Relaxed structures from a DFT study of SiMe3Cl adsorbed on bare monoclinic WO3(001)

They can include metastable forms and reference structures, such as a clean host or a free molecule. Learned potentials proposed many of the starting structures, and made any amorphous part.

A slab (C3ClH9O96SiW32), relaxed in r2SCAN+rVV10 with the first 64 atoms held:
142
Lattice="10.4162 0 0 -0.0416 10.4161 0 0 0 37" pbc="T T F"
O 4.424 1.112 5
O 9.318 1.441 5.007
O 9.612 6.32 5
O 4.089 6.649 5.007
W 4.149 1.048 6.661
W 9.277 1.123 6.662
O 8.126 4.812 6.746
O 2.88 4.854 6.699
W 4.048 6.331 6.662
W 9.336 6.256 6.661
O 2.897 10.02 6.746
O 8.067 10.062 6.699
O 2.665 2.281 6.782
O 5.561 5.127 6.781
O 7.852 7.489 6.782
O 0.332 10.335 6.781
O 7.856 2.3 7.171
O 0.109 2.528 7.24
O 5.28 2.561 7.194
O 0.368 5.108 7.168
O 2.628 7.508 7.171
O 5.297 7.737 7.24
O 0.051 7.769 7.194
O 5.555 10.316 7.168
W 1.564 3.659 7.407
W 6.673 3.763 7.408
W 6.751 8.867 7.407
W 1.444 8.971 7.408
O 9.296 0.739 8.964
O 3.805 1.02 8.976
O 4.067 5.947 8.964
O 8.992 6.228 8.976
O 1.916 3.687 9.095
O 6.723 4.072 9.104
O 7.103 8.895 9.095
O 1.494 9.28 9.104
W 4.215 0.994 10.665
W 9.344 1.102 10.664
O 0.459 2.131 10.727
O 5.624 2.179 10.667
O 8.207 2.538 10.728
O 0.05 4.708 10.725
W 9.402 6.202 10.665
W 4.115 6.31 10.664
O 5.646 7.339 10.727
O 0.395 7.387 10.667
O 2.978 7.746 10.728
O 5.237 9.916 10.725
O 3.039 2.491 11.233
O 5.211 4.751 11.222
O 2.626 5.152 11.223
O 8.226 7.699 11.233
O -0.018 9.959 11.222
O 7.813 10.36 11.223
W 1.601 3.622 11.293
W 6.707 3.693 11.293
O 7.883 5.107 11.284
W 6.788 8.83 11.293
W 1.478 8.902 11.293
O 2.654 10.315 11.284
O 4.554 1.029 12.857
O 9.432 1.367 12.868
O 9.741 6.237 12.857
O 4.203 6.575 12.868
O 6.746 3.257 12.978
O 1.194 3.594 12.986
O 1.511 8.46 12.976
O 6.387 8.797 12.988
W 9.463 0.915 14.549
W 4.146 0.997 14.547
O 3.062 4.718 14.541
W 4.234 6.125 14.549
O 8.246 9.928 14.544
O 2.715 2.134 14.585
O 8.325 4.682 14.647
O 5.742 5.083 14.624
W 9.346 6.207 14.558
O 7.913 7.341 14.614
O 3.093 9.879 14.609
O 0.513 10.291 14.618
O 7.97 2.084 15.114
O 5.295 2.492 15.107
O 0.487 5.128 15.123
O 2.742 7.292 15.118
O 0.072 7.704 15.123
O 5.668 10.332 15.123
O 0.132 2.44 15.186
W 6.825 3.512 15.18
W 1.534 3.622 15.169
O 5.32 7.648 15.182
W 1.602 8.725 15.181
W 6.72 8.831 15.173
O 9.447 0.518 16.722
O 3.807 0.96 16.714
O 4.213 5.74 16.732
O 9.058 6.179 16.802
O 1.978 3.599 16.851
O 6.857 3.856 16.884
O 7.15 8.803 16.86
O 1.661 9.101 16.879
W 9.518 0.845 18.415
W 4.182 0.961 18.398
W 4.279 6.043 18.43
W 9.392 6.178 18.501
O 0.494 2.047 18.58
O 5.656 2.061 18.611
O 0.161 4.697 18.615
O 5.665 7.245 18.634
O 0.434 7.326 18.601
O 5.329 9.91 18.553
O 8.335 2.314 18.679
O 3.103 7.534 18.689
O 3.11 2.356 19.028
W 1.61 3.568 19.135
O 5.358 4.672 19.061
O 2.797 5.034 19.102
O 8.02 4.965 19.089
O 8.254 7.563 19.089
W 6.777 8.8 19.126
O 0.152 9.912 19.076
O 2.841 10.202 19.139
O 7.993 10.234 19.077
W 6.904 3.473 19.167
W 1.688 8.697 19.177
O 6.871 3.183 20.833
O 1.321 3.45 20.795
O 1.653 8.415 20.841
O 6.419 8.805 20.78
Cl 10.023 5.933 21.295
H 6.815 6.325 21.27
H 9.037 9.015 21.326
C 7.057 6.289 22.332
C 9.058 8.76 22.385
H 7.001 5.246 22.653
Si 8.755 6.953 22.666
H 10.043 9.026 22.773
H 6.301 6.867 22.867
H 8.301 9.364 22.892
C 9.377 6.417 24.331
H 9.299 5.336 24.455
H 0.004 6.706 24.473
H 8.785 6.892 25.118

A slab (C3ClH9O96SiW32), relaxed in r2SCAN+rVV10 with the first 64 atoms held:
142
Lattice="10.4162 0 0 -0.0416 10.4161 0 0 0 37" pbc="T T F"
O 4.424 1.112 5
O 9.318 1.441 5.007
O 9.612 6.32 5
O 4.089 6.649 5.007
W 4.149 1.048 6.661
W 9.277 1.123 6.662
O 8.126 4.812 6.746
O 2.88 4.854 6.699
W 4.048 6.331 6.662
W 9.336 6.256 6.661
O 2.897 10.02 6.746
O 8.067 10.062 6.699
O 2.665 2.281 6.782
O 5.561 5.127 6.781
O 7.852 7.489 6.782
O 0.332 10.335 6.781
O 7.856 2.3 7.171
O 0.109 2.528 7.24
O 5.28 2.561 7.194
O 0.368 5.108 7.168
O 2.628 7.508 7.171
O 5.297 7.737 7.24
O 0.051 7.769 7.194
O 5.555 10.316 7.168
W 1.564 3.659 7.407
W 6.673 3.763 7.408
W 6.751 8.867 7.407
W 1.444 8.971 7.408
O 9.296 0.739 8.964
O 3.805 1.02 8.976
O 4.067 5.947 8.964
O 8.992 6.228 8.976
O 1.916 3.687 9.095
O 6.723 4.072 9.104
O 7.103 8.895 9.095
O 1.494 9.28 9.104
W 4.215 0.994 10.665
W 9.344 1.102 10.664
O 0.459 2.131 10.727
O 5.624 2.179 10.667
O 8.207 2.538 10.728
O 0.05 4.708 10.725
W 9.402 6.202 10.665
W 4.115 6.31 10.664
O 5.646 7.339 10.727
O 0.395 7.387 10.667
O 2.978 7.746 10.728
O 5.237 9.916 10.725
O 3.039 2.491 11.233
O 5.211 4.751 11.222
O 2.626 5.152 11.223
O 8.226 7.699 11.233
O -0.018 9.959 11.222
O 7.813 10.36 11.223
W 1.601 3.622 11.293
W 6.707 3.693 11.293
O 7.883 5.107 11.284
W 6.788 8.83 11.293
W 1.478 8.902 11.293
O 2.654 10.315 11.284
O 4.554 1.029 12.857
O 9.432 1.367 12.868
O 9.741 6.237 12.857
O 4.203 6.575 12.868
O 6.737 3.252 12.977
O 1.208 3.597 12.989
O 1.512 8.454 12.975
O 6.388 8.8 12.987
W 9.471 0.919 14.548
W 4.148 0.99 14.549
W 9.334 6.198 14.549
O 8.25 9.929 14.548
O 2.722 2.137 14.609
O 3.068 4.729 14.589
O 8.319 4.672 14.604
O 5.741 5.087 14.623
W 4.243 6.139 14.558
O 7.909 7.345 14.611
O 3.093 9.881 14.605
O 0.516 10.29 14.597
O 7.968 2.084 15.12
O 5.294 2.494 15.125
O 0.481 5.127 15.122
O 2.745 7.298 15.128
O 0.068 7.699 15.123
O 5.672 10.34 15.116
O 0.13 2.444 15.168
W 6.822 3.509 15.174
W 1.537 3.626 15.18
O 5.323 7.658 15.18
W 1.592 8.72 15.173
W 6.73 8.841 15.18
O 9.479 0.52 16.706
O 3.828 0.919 16.741
O 9.007 6.136 16.734
O 4.268 5.789 16.792
O 1.931 3.577 16.872
O 6.877 3.896 16.872
O 7.145 8.828 16.869
O 1.641 9.116 16.867
W 9.509 0.846 18.401
W 4.185 0.97 18.428
W 9.377 6.182 18.419
W 4.295 6.078 18.5
O 5.652 2.085 18.562
O 8.335 2.335 18.565
O 0.426 7.288 18.552
O 3.082 7.548 18.621
O 0.479 2.044 18.666
O 0.138 4.712 18.677
O 5.702 7.284 18.654
O 5.341 9.932 18.708
O 2.798 4.998 19.032
O 0.141 9.893 19.032
O 3.097 2.339 19.065
W 6.924 3.483 19.124
O 5.398 4.675 19.08
O 8.058 4.986 19.142
O 8.301 7.566 19.061
W 1.674 8.705 19.142
O 2.829 10.187 19.148
O 8.005 10.258 19.087
W 1.594 3.581 19.168
W 6.8 8.797 19.183
O 6.934 3.093 20.771
O 1.348 3.537 20.841
O 1.59 8.377 20.796
O 6.571 8.741 20.854
H 4.476 3.465 21.348
Cl 4.085 6.679 21.309
H 7.168 5.66 21.413
C 4.424 3.725 22.405
C 6.887 5.722 22.464
H 3.379 3.664 22.716
Si 5.074 5.431 22.718
H 7.149 6.719 22.822
H 5.002 2.983 22.961
H 7.477 4.982 23.012
C 4.509 6.087 24.361
H 3.425 6.014 24.465
H 4.798 7.131 24.49
H 4.966 5.508 25.168

A slab (C3ClH9O96SiW32), relaxed in r2SCAN+rVV10 with the first 64 atoms held:
142
Lattice="10.4162 0 0 -0.0416 10.4161 0 0 0 37" pbc="T T F"
O 4.424 1.112 5
O 9.318 1.441 5.007
O 9.612 6.32 5
O 4.089 6.649 5.007
W 4.149 1.048 6.661
W 9.277 1.123 6.662
O 8.126 4.812 6.746
O 2.88 4.854 6.699
W 4.048 6.331 6.662
W 9.336 6.256 6.661
O 2.897 10.02 6.746
O 8.067 10.062 6.699
O 2.665 2.281 6.782
O 5.561 5.127 6.781
O 7.852 7.489 6.782
O 0.332 10.335 6.781
O 7.856 2.3 7.171
O 0.109 2.528 7.24
O 5.28 2.561 7.194
O 0.368 5.108 7.168
O 2.628 7.508 7.171
O 5.297 7.737 7.24
O 0.051 7.769 7.194
O 5.555 10.316 7.168
W 1.564 3.659 7.407
W 6.673 3.763 7.408
W 6.751 8.867 7.407
W 1.444 8.971 7.408
O 9.296 0.739 8.964
O 3.805 1.02 8.976
O 4.067 5.947 8.964
O 8.992 6.228 8.976
O 1.916 3.687 9.095
O 6.723 4.072 9.104
O 7.103 8.895 9.095
O 1.494 9.28 9.104
W 4.215 0.994 10.665
W 9.344 1.102 10.664
O 0.459 2.131 10.727
O 5.624 2.179 10.667
O 8.207 2.538 10.728
O 0.05 4.708 10.725
W 9.402 6.202 10.665
W 4.115 6.31 10.664
O 5.646 7.339 10.727
O 0.395 7.387 10.667
O 2.978 7.746 10.728
O 5.237 9.916 10.725
O 3.039 2.491 11.233
O 5.211 4.751 11.222
O 2.626 5.152 11.223
O 8.226 7.699 11.233
O -0.018 9.959 11.222
O 7.813 10.36 11.223
W 1.601 3.622 11.293
W 6.707 3.693 11.293
O 7.883 5.107 11.284
W 6.788 8.83 11.293
W 1.478 8.902 11.293
O 2.654 10.315 11.284
O 4.554 1.029 12.857
O 9.432 1.367 12.868
O 9.741 6.237 12.857
O 4.203 6.575 12.868
O 6.733 3.26 12.979
O 1.202 3.592 12.989
O 1.51 8.462 12.976
O 6.382 8.797 12.986
W 9.457 0.917 14.547
W 4.149 0.993 14.55
W 9.333 6.202 14.549
O 8.247 9.923 14.532
O 2.721 2.138 14.606
O 3.061 4.728 14.566
O 8.315 4.676 14.613
W 4.228 6.139 14.559
O 7.903 7.342 14.602
O 3.09 9.885 14.617
O 0.512 10.293 14.616
O 5.732 5.091 14.654
O 7.965 2.083 15.102
O 5.294 2.495 15.123
O 0.478 5.126 15.116
O 2.736 7.301 15.117
O 0.062 7.703 15.119
O 5.674 10.341 15.112
O 0.131 2.439 15.185
W 6.82 3.514 15.182
W 1.531 3.623 15.172
O 5.314 7.658 15.185
W 1.585 8.728 15.181
W 6.722 8.834 15.173
O 9.425 0.511 16.706
O 3.844 0.934 16.737
O 9.015 6.156 16.736
O 4.197 5.793 16.797
O 1.955 3.607 16.861
O 6.899 3.861 16.885
O 7.147 8.817 16.858
O 1.635 9.098 16.881
W 9.507 0.842 18.398
W 4.194 0.963 18.426
W 9.37 6.178 18.424
O 0.494 2.039 18.539
W 4.28 6.064 18.506
O 5.671 2.054 18.617
O 0.135 4.709 18.64
O 0.412 7.293 18.619
O 5.681 7.266 18.636
O 8.347 2.328 18.676
O 3.07 7.546 18.668
O 5.321 9.904 18.665
O 3.104 2.35 19.036
O 5.381 4.644 19.015
W 1.586 3.56 19.12
O 2.78 5.004 19.111
O 8.053 4.988 19.147
O 8.28 7.56 19.055
O 0.134 9.908 19.056
O 2.82 10.201 19.146
O 7.986 10.247 19.066
W 6.917 3.486 19.17
W 1.679 8.707 19.174
W 6.795 8.793 19.163
O 6.875 3.183 20.832
O 1.257 3.418 20.776
O 1.623 8.413 20.837
O 6.551 8.76 20.833
H 3.868 3.398 21.283
Cl 4.483 6.587 21.34
H 1.334 5.737 21.696
C 3.969 3.595 22.349
H 5.003 3.393 22.63
C 1.72 5.773 22.714
Si 3.52 5.341 22.776
H 3.315 2.898 22.88
H 1.561 6.781 23.099
H 1.143 5.066 23.315
H 5.368 5.699 24.376
C 4.29 5.866 24.382
H 4.106 6.922 24.585
H 3.863 5.285 25.204

A slab (C3ClH9O96SiW32), relaxed in r2SCAN+rVV10 with the first 64 atoms held:
142
Lattice="10.4162 0 0 -0.0416 10.4161 0 0 0 37" pbc="T T F"
O 4.424 1.112 5
O 9.318 1.441 5.007
O 9.612 6.32 5
O 4.089 6.649 5.007
W 4.149 1.048 6.661
W 9.277 1.123 6.662
O 8.126 4.812 6.746
O 2.88 4.854 6.699
W 4.048 6.331 6.662
W 9.336 6.256 6.661
O 2.897 10.02 6.746
O 8.067 10.062 6.699
O 2.665 2.281 6.782
O 5.561 5.127 6.781
O 7.852 7.489 6.782
O 0.332 10.335 6.781
O 7.856 2.3 7.171
O 0.109 2.528 7.24
O 5.28 2.561 7.194
O 0.368 5.108 7.168
O 2.628 7.508 7.171
O 5.297 7.737 7.24
O 0.051 7.769 7.194
O 5.555 10.316 7.168
W 1.564 3.659 7.407
W 6.673 3.763 7.408
W 6.751 8.867 7.407
W 1.444 8.971 7.408
O 9.296 0.739 8.964
O 3.805 1.02 8.976
O 4.067 5.947 8.964
O 8.992 6.228 8.976
O 1.916 3.687 9.095
O 6.723 4.072 9.104
O 7.103 8.895 9.095
O 1.494 9.28 9.104
W 4.215 0.994 10.665
W 9.344 1.102 10.664
O 0.459 2.131 10.727
O 5.624 2.179 10.667
O 8.207 2.538 10.728
O 0.05 4.708 10.725
W 9.402 6.202 10.665
W 4.115 6.31 10.664
O 5.646 7.339 10.727
O 0.395 7.387 10.667
O 2.978 7.746 10.728
O 5.237 9.916 10.725
O 3.039 2.491 11.233
O 5.211 4.751 11.222
O 2.626 5.152 11.223
O 8.226 7.699 11.233
O -0.018 9.959 11.222
O 7.813 10.36 11.223
W 1.601 3.622 11.293
W 6.707 3.693 11.293
O 7.883 5.107 11.284
W 6.788 8.83 11.293
W 1.478 8.902 11.293
O 2.654 10.315 11.284
O 4.554 1.029 12.857
O 9.432 1.367 12.868
O 9.741 6.237 12.857
O 4.203 6.575 12.868
O 6.742 3.251 12.977
O 1.203 3.591 12.988
O 1.508 8.455 12.975
O 6.397 8.793 12.989
W 9.471 0.918 14.549
W 4.15 0.983 14.548
W 4.241 6.127 14.549
O 2.722 2.132 14.605
O 3.07 4.717 14.556
O 8.329 4.672 14.622
O 5.748 5.083 14.615
W 9.35 6.192 14.558
O 7.92 7.336 14.645
O 3.093 9.874 14.594
O 8.255 9.926 14.56
O 0.517 10.29 14.611
O 7.971 2.082 15.115
O 5.296 2.49 15.125
O 0.496 5.126 15.113
O 2.744 7.291 15.117
O 0.072 7.698 15.129
O 5.674 10.335 15.105
O 0.135 2.442 15.181
W 6.823 3.507 15.172
W 1.546 3.618 15.178
O 5.323 7.652 15.176
W 1.597 8.718 15.176
W 6.728 8.831 15.181
O 9.476 0.535 16.729
O 3.813 0.906 16.716
O 4.239 5.758 16.727
O 9.079 6.112 16.803
O 1.963 3.596 16.867
O 6.885 3.885 16.872
O 7.116 8.83 16.875
O 1.657 9.102 16.871
W 9.529 0.845 18.426
W 4.189 0.965 18.4
W 4.285 6.058 18.426
O 5.67 2.071 18.493
W 9.396 6.168 18.505
O 0.441 7.3 18.598
O 3.099 7.537 18.649
O 0.512 2.033 18.656
O 8.351 2.321 18.655
O 0.169 4.681 18.679
O 5.659 7.264 18.683
O 5.332 9.928 18.689
O 3.136 2.357 19.041
O 5.374 4.677 19.032
O 8.254 7.566 19.007
W 6.898 3.466 19.12
O 2.817 5.034 19.1
O 8.039 4.951 19.146
O 0.147 9.887 19.068
O 2.825 10.206 19.12
O 8.005 10.243 19.092
W 1.621 3.577 19.173
W 1.692 8.702 19.164
W 6.799 8.801 19.177
O 6.786 3.1 20.769
O 1.377 3.488 20.842
O 1.693 8.412 20.826
O 6.554 8.74 20.849
H 6.745 5.717 21.304
Cl 9.945 6.334 21.338
H 9.088 3.186 21.704
C 6.952 5.826 22.368
H 6.754 6.864 22.642
C 9.135 3.578 22.719
Si 8.703 5.378 22.78
H 6.261 5.178 22.912
H 10.147 3.423 23.094
H 8.436 3.002 23.33
C 9.238 6.151 24.381
H 9.073 7.229 24.373
H 10.295 5.966 24.578
H 8.661 5.727 25.208

A slab (C3ClH9O96SiW32), relaxed in r2SCAN+rVV10 with the first 64 atoms held:
142
Lattice="10.4162 0 0 -0.0416 10.4161 0 0 0 37" pbc="T T F"
O 4.424 1.112 5
O 9.318 1.441 5.007
O 9.612 6.32 5
O 4.089 6.649 5.007
W 4.149 1.048 6.661
W 9.277 1.123 6.662
O 8.126 4.812 6.746
O 2.88 4.854 6.699
W 4.048 6.331 6.662
W 9.336 6.256 6.661
O 2.897 10.02 6.746
O 8.067 10.062 6.699
O 2.665 2.281 6.782
O 5.561 5.127 6.781
O 7.852 7.489 6.782
O 0.332 10.335 6.781
O 7.856 2.3 7.171
O 0.109 2.528 7.24
O 5.28 2.561 7.194
O 0.368 5.108 7.168
O 2.628 7.508 7.171
O 5.297 7.737 7.24
O 0.051 7.769 7.194
O 5.555 10.316 7.168
W 1.564 3.659 7.407
W 6.673 3.763 7.408
W 6.751 8.867 7.407
W 1.444 8.971 7.408
O 9.296 0.739 8.964
O 3.805 1.02 8.976
O 4.067 5.947 8.964
O 8.992 6.228 8.976
O 1.916 3.687 9.095
O 6.723 4.072 9.104
O 7.103 8.895 9.095
O 1.494 9.28 9.104
W 4.215 0.994 10.665
W 9.344 1.102 10.664
O 0.459 2.131 10.727
O 5.624 2.179 10.667
O 8.207 2.538 10.728
O 0.05 4.708 10.725
W 9.402 6.202 10.665
W 4.115 6.31 10.664
O 5.646 7.339 10.727
O 0.395 7.387 10.667
O 2.978 7.746 10.728
O 5.237 9.916 10.725
O 3.039 2.491 11.233
O 5.211 4.751 11.222
O 2.626 5.152 11.223
O 8.226 7.699 11.233
O -0.018 9.959 11.222
O 7.813 10.36 11.223
W 1.601 3.622 11.293
W 6.707 3.693 11.293
O 7.883 5.107 11.284
W 6.788 8.83 11.293
W 1.478 8.902 11.293
O 2.654 10.315 11.284
O 4.554 1.029 12.857
O 9.432 1.367 12.868
O 9.741 6.237 12.857
O 4.203 6.575 12.868
O 6.741 3.281 12.98
O 1.208 3.582 13.017
O 1.51 8.488 12.979
O 6.39 8.79 12.985
W 4.266 0.986 14.572
W 9.401 0.98 14.564
O 3.046 4.727 14.607
W 4.205 6.237 14.574
W 9.408 6.234 14.564
O 7.904 7.33 14.624
O 8.231 9.932 14.562
O 2.727 2.133 14.666
O 8.303 4.708 14.686
O 5.685 5.084 14.696
O 3.073 9.915 14.676
O 0.46 10.292 14.69
W 1.584 3.59 15.006
O 7.957 2.11 15.104
O 5.313 2.482 15.098
O 0.482 5.082 15.097
O 2.721 7.319 15.09
O 0.079 7.695 15.104
O 5.668 10.298 15.114
O 0.147 2.449 15.177
W 6.82 3.617 15.205
O 5.32 7.651 15.195
W 1.593 8.825 15.209
W 6.802 8.794 15.191
O 9.415 0.568 16.749
O 3.872 0.971 16.773
O 4.142 5.798 16.799
O 9.07 6.196 16.762
O 1.946 3.605 16.907
O 6.83 3.871 16.928
O 7.177 8.79 16.888
O 1.642 9.072 16.933
W 9.433 0.868 18.442
W 4.206 0.915 18.461
W 4.247 6.106 18.491
W 9.366 6.189 18.456
O 5.655 7.296 18.638
O 5.386 9.944 18.616
O 0.442 2.126 18.689
O 8.282 2.333 18.679
W 1.676 3.557 18.702
O 0.207 4.761 18.69
O 0.405 7.338 18.734
O 5.604 2.117 18.777
O 3.071 7.525 18.843
O 3.047 2.353 19.059
O 5.391 4.764 19.145
O 8.089 4.984 19.123
O 8.276 7.554 19.123
O 0.175 9.992 19.098
O 8.013 10.226 19.125
W 6.853 3.518 19.215
O 2.8 4.979 19.165
W 6.793 8.757 19.193
O 2.867 10.194 19.191
W 1.618 8.737 19.26
H 9.626 3.507 20.387
O 6.966 3.261 20.887
O 1.212 3.481 20.909
O 1.574 8.518 20.938
O 6.469 8.741 20.853
C 10.227 3.263 21.252
H 10.086 2.221 21.543
H 2.289 6.271 21.717
Cl 4.094 3.443 21.85
H 9.938 3.917 22.076
Si 2.157 3.886 22.279
C 1.962 5.689 22.58
H 0.923 5.96 22.781
H 1.658 1.737 23.368
H 2.56 6 23.44
C 1.628 2.786 23.67
H 0.629 3.012 24.045
H 2.333 2.911 24.494
